Relaxed structures: Fm-3m Al(111) on P63/mmc Ti2AlC(0001)

16 cells of Al(111) on 13 of Ti2AlC(0001), with [01-1] along [7-5-20]; the film is strained by −2.2% and −2.2% in the plane and +1.9% along its normal. The learned potential PET-MAD placed the film on the substrate, for up to three pairs of terminations. DFT then relaxed up to 6 Å on each side of the interface, with the rest of the substrate held and the rest of the film rigid, and the same atoms of each slab alone.

The interface (Al122C26Ti52), relaxed in r2SCAN+rVV10:
200
Lattice="-3.052 10.5724 0 -7.63 -7.9293 0 0 0 38.4" pbc="T T F"
Al -7.624 -6.169 6.525
Al -6.098 -3.526 6.525
Al -7.624 -0.883 6.525
Al -4.572 -0.883 6.525
Al -1.52 -0.883 6.525
Al -9.15 1.76 6.525
Al -6.098 1.76 6.525
Al -3.046 1.76 6.525
Al -7.624 4.403 6.525
Al -4.572 4.403 6.525
Al -1.52 4.403 6.525
Al -6.098 7.046 6.525
Al -3.046 7.046 6.525
Ti -7.629 -4.406 8.758
Ti -4.577 -4.406 8.758
Ti -9.155 -1.762 8.758
Ti -6.103 -1.763 8.758
Ti -3.051 -1.762 8.758
Ti -7.629 0.881 8.758
Ti -4.577 0.881 8.758
Ti -1.525 0.881 8.758
Ti -9.155 3.524 8.758
Ti -6.103 3.524 8.758
Ti -3.051 3.524 8.758
Ti -4.577 6.167 8.758
Ti -3.051 8.81 8.758
C -6.103 -5.287 9.921
C -7.629 -2.644 9.921
C -4.577 -2.644 9.921
C -9.155 -0.001 9.921
C -6.103 -0.001 9.921
C -3.051 -0.001 9.921
C -7.629 2.642 9.921
C -4.577 2.642 9.921
C -1.525 2.642 9.921
C -6.103 5.285 9.921
C -3.051 5.285 9.921
C -4.577 7.929 9.921
C -3.051 10.572 9.921
Ti -7.629 -6.168 11.067
Ti -6.103 -3.525 11.067
Ti -7.629 -0.882 11.067
Ti -4.577 -0.881 11.067
Ti -1.525 -0.881 11.067
Ti -9.155 1.762 11.067
Ti -6.103 1.762 11.067
Ti -3.051 1.762 11.067
Ti -7.629 4.405 11.067
Ti -4.577 4.405 11.067
Ti -1.525 4.405 11.067
Ti -6.103 7.048 11.067
Ti -3.051 7.048 11.067
Al -7.63 -4.405 13.316
Al -4.578 -4.405 13.316
Al -9.156 -1.762 13.316
Al -6.104 -1.762 13.316
Al -3.052 -1.762 13.316
Al -7.63 0.881 13.316
Al -4.578 0.881 13.316
Al -1.526 0.881 13.316
Al -9.156 3.524 13.316
Al -6.104 3.524 13.316
Al -3.052 3.524 13.316
Al -4.578 6.167 13.316
Al -3.052 8.81 13.316
Ti -7.631 -6.151 15.587
Ti -6.12 -3.5 15.578
Ti -7.645 -0.871 15.585
Ti -4.576 -0.868 15.558
Ti -1.521 -0.884 15.564
Ti -9.168 1.761 15.562
Ti -6.093 1.762 15.564
Ti -3.029 1.769 15.594
Ti -7.637 4.416 15.558
Ti -4.572 4.394 15.594
Ti -1.535 4.414 15.631
Ti -6.119 7.047 15.557
Ti -3.068 7.034 15.59
C -6.095 -5.267 16.716
C -4.59 -2.625 16.706
C -9.179 0.02 16.72
C -6.108 0.022 16.709
C -3.027 0.002 16.715
C -10.665 2.647 16.707
C -7.633 2.643 16.674
C -4.572 2.625 16.736
C -6.125 5.268 16.707
C -4.595 7.917 16.714
C -7.651 -2.599 16.769
C -1.495 2.654 16.785
C -3.075 5.267 16.796
Ti -3.06 -1.765 17.84
Ti -4.576 -4.377 17.868
Ti -7.556 -4.349 17.895
Ti -9.217 -1.686 17.903
Ti -6.092 -1.701 17.866
Ti -4.551 0.844 17.869
Ti -7.646 0.913 17.857
Ti -1.467 0.85 17.883
Ti -9.119 3.532 17.851
Ti -6.133 3.484 17.855
Ti -3.06 3.454 17.926
Ti -4.658 6.152 17.865
Ti -3.088 8.82 17.877
Al -3.332 -3.361 20.143
Al -4.307 -0.842 20.149
Al -7.396 -7.452 20.211
Al -5.449 -5.521 20.195
Al -6.079 -3.016 20.205
Al -1.612 -1.326 20.171
Al -6.826 -0.245 20.214
Al -9.368 0.504 20.207
Al -2.639 1.288 20.237
Al -5.109 2.072 20.206
Al -7.677 2.563 20.155
Al -5.666 4.729 20.208
Al -3.613 6.66 20.248
Al -8.242 -4.919 20.391
Al -8.636 -2.276 20.427
Al -3.107 4.007 20.535
Al -6.511 -4.35 22.596
Al -4.602 -2.353 22.556
Al -7.261 -1.682 22.639
Al -2.723 -0.34 22.564
Al -5.394 0.309 22.56
Al -8.047 0.976 22.596
Al -0.807 1.602 22.64
Al -3.502 2.293 22.648
Al -6.162 2.955 22.604
Al -8.806 3.6 22.592
Al -6.896 5.594 22.561
Al -2.307 6.935 22.631
Al -4.976 7.605 22.564
Al -3.08 9.571 22.56
Al -1.553 4.265 22.706
Al -4.253 4.97 22.68
Al -6.908 -5.873 24.958
Al -5.001 -3.891 24.958
Al -7.671 -3.23 24.958
Al -3.093 -1.909 24.958
Al -5.764 -1.248 24.958
Al -8.434 -0.587 24.958
Al -1.186 0.074 24.958
Al -3.856 0.734 24.958
Al -6.527 1.395 24.958
Al -9.197 2.056 24.958
Al -1.949 2.717 24.958
Al -4.619 3.378 24.958
Al -7.29 4.038 24.958
Al -2.712 5.36 24.958
Al -5.382 6.021 24.958
Al -3.475 8.003 24.958
Al -7.29 -7.415 27.298
Al -5.382 -5.433 27.298
Al -8.053 -4.772 27.298
Al -3.475 -3.45 27.298
Al -6.145 -2.79 27.298
Al -8.816 -2.129 27.298
Al -1.567 -1.468 27.298
Al -4.238 -0.807 27.298
Al -6.908 -0.146 27.298
Al -9.579 0.514 27.298
Al -2.33 1.175 27.298
Al -5.001 1.836 27.298
Al -7.671 2.497 27.298
Al -3.093 3.818 27.298
Al -5.764 4.479 27.298
Al -3.856 6.461 27.298
Al -6.522 -4.332 29.632
Al -4.615 -2.35 29.632
Al -7.285 -1.689 29.632
Al -2.707 -0.367 29.632
Al -5.378 0.294 29.632
Al -8.048 0.954 29.632
Al -0.8 1.615 29.632
Al -3.47 2.276 29.632
Al -6.141 2.937 29.632
Al -8.811 3.597 29.632
Al -1.563 4.258 29.632
Al -4.233 4.919 29.632
Al -6.904 5.58 29.632
Al -2.326 6.901 29.632
Al -4.996 7.562 29.632
Al -3.089 9.544 29.632
Al -6.904 -5.878 31.988
Al -4.997 -3.896 31.988
Al -7.668 -3.235 31.988
Al -3.09 -1.914 31.988
Al -5.76 -1.253 31.988
Al -8.431 -0.592 31.988
Al -1.182 0.069 31.988
Al -3.853 0.729 31.988
Al -6.523 1.39 31.988
Al -9.194 2.051 31.988
Al -1.945 2.712 31.988
Al -4.615 3.372 31.988
Al -7.286 4.033 31.988
Al -2.708 5.355 31.988
Al -5.378 6.016 31.988
Al -3.471 7.998 31.988

The strained slab of Fm-3m Al(111) alone (Al96), relaxed in r2SCAN+rVV10:
96
Lattice="-3.052 10.5724 0 -7.63 -7.9293 0 0 0 25.6" pbc="T T F"
Al -7.286 -7.36 6.919
Al -5.378 -5.378 6.919
Al -8.049 -4.717 6.92
Al -3.471 -3.395 6.92
Al -6.141 -2.735 6.92
Al -8.812 -2.074 6.92
Al -1.563 -1.413 6.92
Al -4.234 -0.752 6.92
Al -6.904 -0.091 6.92
Al -9.575 0.57 6.92
Al -2.326 1.23 6.92
Al -4.997 1.891 6.92
Al -7.667 2.552 6.919
Al -3.089 3.873 6.92
Al -5.76 4.534 6.919
Al -3.853 6.516 6.92
Al -6.522 -4.275 9.294
Al -4.615 -2.293 9.294
Al -7.285 -1.632 9.294
Al -2.708 -0.311 9.294
Al -5.378 0.35 9.294
Al -8.048 1.011 9.294
Al -0.8 1.672 9.294
Al -3.47 2.332 9.294
Al -6.141 2.993 9.294
Al -8.811 3.654 9.294
Al -1.563 4.315 9.294
Al -4.233 4.976 9.294
Al -6.904 5.636 9.294
Al -2.326 6.958 9.294
Al -4.996 7.619 9.294
Al -3.089 9.601 9.294
Al -6.906 -5.826 11.63
Al -4.998 -3.844 11.63
Al -7.669 -3.183 11.63
Al -3.091 -1.861 11.63
Al -5.761 -1.201 11.63
Al -8.432 -0.54 11.63
Al -1.183 0.121 11.63
Al -3.854 0.782 11.63
Al -6.524 1.443 11.63
Al -9.195 2.103 11.63
Al -1.946 2.764 11.63
Al -4.617 3.425 11.63
Al -7.287 4.086 11.63
Al -2.709 5.407 11.63
Al -5.38 6.068 11.63
Al -3.472 8.05 11.63
Al -7.287 -7.368 13.969
Al -5.38 -5.385 13.969
Al -8.05 -4.725 13.969
Al -3.472 -3.403 13.969
Al -6.143 -2.742 13.969
Al -8.813 -2.082 13.969
Al -1.565 -1.421 13.969
Al -4.235 -0.76 13.969
Al -6.906 -0.099 13.969
Al -9.576 0.562 13.969
Al -2.328 1.222 13.969
Al -4.998 1.883 13.969
Al -7.669 2.544 13.969
Al -3.091 3.865 13.969
Al -5.761 4.526 13.969
Al -3.854 6.508 13.969
Al -6.52 -4.285 16.303
Al -4.612 -2.302 16.303
Al -7.283 -1.642 16.303
Al -2.705 -0.32 16.303
Al -5.375 0.341 16.303
Al -8.046 1.002 16.303
Al -0.797 1.662 16.303
Al -3.468 2.323 16.303
Al -6.138 2.984 16.303
Al -8.809 3.645 16.303
Al -1.56 4.305 16.303
Al -4.231 4.966 16.303
Al -6.902 5.627 16.303
Al -2.324 6.949 16.303
Al -4.994 7.609 16.303
Al -3.087 9.592 16.303
Al -6.902 -5.831 18.66
Al -4.995 -3.849 18.66
Al -7.665 -3.188 18.66
Al -3.087 -1.866 18.66
Al -5.758 -1.206 18.66
Al -8.428 -0.545 18.66
Al -1.18 0.116 18.66
Al -3.85 0.777 18.66
Al -6.521 1.437 18.66
Al -9.191 2.098 18.66
Al -1.943 2.759 18.66
Al -4.613 3.42 18.66
Al -7.284 4.081 18.66
Al -2.706 5.402 18.66
Al -5.376 6.063 18.66
Al -3.469 8.045 18.66
